Computed properties of HgZn2PAs (P4mm)

This crystal was derived from PbZn2PAs (P4mm; itself a randomly generated crystal) by replacing Pb by Hg.

PBE: plane-wave DFT (VASP), gave the structure
PET-OMat-S: machine-learned potential, relaxed for itself

Computing times, on virtual CPUs of a shared server
Method | k-points | One run
PBE (VASP) | 9×9×5 | 58 s on 1 CPU
LAK (VASP) | 9×9×5 | 9 min on 1 CPU
HSE06 (VASP) | 5×5×3 | 5.8 min on 4 CPUs
PET-OMat-S | n/a | under 1 s on 1 CPU
One run is the wall time to compute the 5-atom cell from scratch, at fixed geometry with those k-points, plus any analysis of its bands, orbitals and charges, which differs between methods.

A machine-learned potential finds that this structure, once disturbed, distorts and gains at least 130 meV per atom. Relaxed with PBE (GPAW) in place of PBE (VASP), this cell has proportions that differ by 5%, so its geometry is uncertain. The density of states is a broadened average over interpolated bands, and can be 20% or more from the value at the Fermi level itself. The formation energy's elemental references include orthorhombic P.

The crystal is tetragonal (P4mm). Its primitive cell in POSCAR format:
HgZn2PAs
1.0
3.9765 0 0
0 3.9765 0
0 0 7.0822
P Zn As Hg
1 2 1 1
Direct
0 0 0.801
0.5 0 0.5795
0 0.5 0.5795
0.5 0.5 0.3613
0.5 0.5 0.9788

Method | Formation energy (eV/atom) | Volume per atom (Å³) | Density of states at E_F (states/eV per atom)
PBE | 0.094 | 22.40 | 0.43
PET-OMat-S | 0.085 | 22.44 | n/a

It has no band gap in PBE.

At 0 K, PET-OMat-S finds it unstable, with imaginary vibration at the zone centre (down to 30i cm⁻¹). In PBE it is unstable against its elements.